Relaxed structures from a DFT study of a recoiling N atom in Si3N4; β-Si3N4 structure, off the threefold axes, bonded to 3 Si, 182-atom cell at 0 K, 74° from pointing at a bonded neighbour, on a line that passes 0.2 Å from the N atom 4.2 Å ahead

They can include metastable forms, forms that only their symmetry keeps from distorting, and reference structures, such as a clean host or a free molecule. Many lattices were held, and may come from another functional. Learned potentials proposed many of the starting structures, and made any amorphous part.

A supercell after a recoil (104 N and 78 Si atoms), relaxed in r2SCAN:
182
Lattice="11.4032 6.5836 0 11.4032 -6.5836 2.9051 7.6021 0 -11.6204" pbc="T T T"
N 16.496 2.409 -10.987
N 12.679 -0.198 -10.909
Si 10.142 1.205 -10.917
N 11.522 2.193 -10.894
Si 18.829 3.938 -10.896
N 20.431 4.693 -10.876
Si 13.223 1.472 -10.847
N 14.666 1.085 -9.852
N 17.68 0.26 -9.462
Si 15.507 2.58 -9.503
N 15.271 4.36 -9.471
Si 16.619 5.431 -9.453
N 19.065 -2.174 -9.428
N 11.472 -2.139 -9.413
N 14.232 -2.14 -9.439
Si 9.874 -1.552 -9.431
Si 17.474 -1.468 -9.446
Si 12.865 -1.084 -9.441
Si 20.454 -1.14 -9.433
N 21.514 2.009 -9.427
Si 23.096 2.712 -9.429
N 18.059 4.46 -9.439
N 13.66 2.234 -9.256
Si 16.843 -5.041 -7.994
N 15.258 -4.354 -7.991
N 20.094 -4.42 -7.974
Si 22.677 -2.672 -7.985
Si 15.049 -2.636 -7.991
N 16.634 -1.927 -7.996
N 24.238 -1.933 -7.998
N 12.803 -0.159 -7.965
N 20.484 -0.18 -7.988
N 28.064 -0.177 -7.991
Si 10.04 1.161 -7.997
Si 17.685 1.192 -7.992
Si 25.288 1.174 -7.981
Si 20.662 1.545 -7.985
N 16.31 2.233 -7.974
N 19.077 2.231 -7.989
N 23.893 2.212 -7.976
Si 18.831 3.94 -7.989
N 20.428 4.672 -7.988
N 16.654 6.395 -8
Si 12.96 1.559 -7.861
N 11.375 2.222 -7.922
N 17.675 -4.586 -6.545
Si 19.254 -3.886 -6.55
N 11.455 -2.173 -6.523
N 19.061 -2.173 -6.542
N 21.838 -2.169 -6.542
N 14.238 -2.136 -6.538
Si 9.87 -1.499 -6.518
Si 17.468 -1.486 -6.541
Si 25.095 -1.535 -6.54
Si 12.83 -1.127 -6.521
Si 20.446 -1.132 -6.54
N 10.029 0.221 -6.538
N 17.666 0.234 -6.539
N 25.261 0.21 -6.534
N 13.874 1.994 -6.472
N 21.49 1.999 -6.533
Si 15.467 2.701 -6.547
Si 23.077 2.696 -6.527
N 15.249 4.416 -6.538
N 18.045 4.448 -6.532
Si 13.661 5.09 -6.537
Si 16.63 5.455 -6.542
Si 16.84 -5.048 -5.094
N 12.48 -4.387 -5.08
N 15.253 -4.363 -5.091
N 20.036 -4.434 -5.111
Si 15.045 -2.647 -5.086
Si 22.631 -2.631 -5.079
N 9.03 -1.948 -5.077
N 16.629 -1.938 -5.089
N 24.22 -1.946 -5.08
N 5.26 -0.18 -5.088
N 12.856 -0.182 -5.065
N 20.474 -0.182 -5.088
Si 10.075 1.186 -5.086
Si 17.677 1.184 -5.087
Si 25.282 1.169 -5.087
Si 20.65 1.545 -5.083
N 8.674 2.203 -5.105
N 11.457 2.222 -5.067
N 16.277 2.204 -5.085
N 19.06 2.223 -5.083
Si 11.245 3.942 -5.079
Si 18.844 3.939 -5.079
N 12.828 4.645 -5.08
Si 13.049 1.542 -5.032
N 17.674 -4.595 -3.639
Si 11.669 -3.887 -3.629
Si 19.254 -3.896 -3.642
N 11.455 -2.172 -3.622
N 14.239 -2.152 -3.63
N 19.058 -2.177 -3.65
N 21.834 -2.14 -3.623
Si 9.866 -1.491 -3.625
Si 17.467 -1.491 -3.637
Si 5.235 -1.12 -3.631
Si 12.837 -1.134 -3.617
Si 20.433 -1.124 -3.631
N 10.05 0.233 -3.639
N 17.658 0.234 -3.633
N 25.248 0.231 -3.63
N 6.288 1.993 -3.639
N 13.895 1.994 -3.6
N 21.488 1.995 -3.633
Si 7.868 2.708 -3.65
Si 15.478 2.704 -3.63
N 10.439 4.445 -3.631
N 15.262 4.418 -3.634
N 18.042 4.444 -3.627
Si 13.672 5.093 -3.633
Si 13.878 -5.402 -2.18
Si 16.847 -5.042 -2.179
N 12.478 -4.381 -2.177
N 15.259 -4.363 -2.18
Si 7.442 -2.632 -2.17
Si 15.05 -2.648 -2.178
N 9.029 -1.932 -2.172
N 16.631 -1.936 -2.183
N 5.254 -0.174 -2.178
N 12.871 -0.181 -2.167
N 20.461 -0.171 -2.183
Si 10.085 1.192 -2.191
Si 17.689 1.186 -2.18
Si 13.056 1.543 -2.156
Si 5.467 1.554 -2.167
Si 20.652 1.554 -2.179
N 8.701 2.226 -2.218
N 11.469 2.229 -2.172
N 16.292 2.209 -2.18
N 19.063 2.234 -2.176
Si 11.253 3.947 -2.182
N 12.839 4.644 -2.18
Si 7.922 2.735 -0.751
N 13.852 -6.35 -0.727
N 10.089 -4.579 -0.73
Si 11.673 -3.878 -0.725
N 11.462 -2.163 -0.716
N 14.243 -2.155 -0.723
N 19.058 -2.16 -0.746
N 6.63 -2.123 -0.718
Si 9.872 -1.479 -0.724
Si 17.468 -1.484 -0.729
Si 5.2 -1.129 -0.728
Si 12.847 -1.13 -0.716
Si 20.439 -1.119 -0.73
N 2.44 0.233 -0.729
N 10.069 0.243 -0.737
N 17.651 0.243 -0.724
N 6.33 2.01 -0.74
N 13.912 1.977 -0.716
Si 15.482 2.695 -0.729
N 15.242 4.398 -0.739
N 10.473 4.486 -0.737
Si 13.668 5.097 -0.733
Si 13.891 -5.396 0.72
N 12.484 -4.382 0.727
N 15.272 -4.361 0.73
Si 7.446 -2.627 0.729
Si 15.056 -2.648 0.73
N 9.035 -1.93 0.727
N 16.631 -1.931 0.722
N 12.892 -0.185 0.74
N 20.471 -0.162 0.715
Si 10.132 1.221 0.698
Si 17.688 1.193 0.73
Si 13.094 1.536 0.739
Si 20.655 1.558 0.722
N 11.53 2.237 0.726
N 16.291 2.224 0.733
N 19.065 2.239 0.727
N 19.067 -2.14 2.14
N 10.09 -4.591 2.18
Si 11.674 -3.894 2.179
N 14.245 -2.173 2.189
Si 17.474 -1.484 2.173
Si 20.449 -1.11 2.169
N 17.648 0.244 2.178
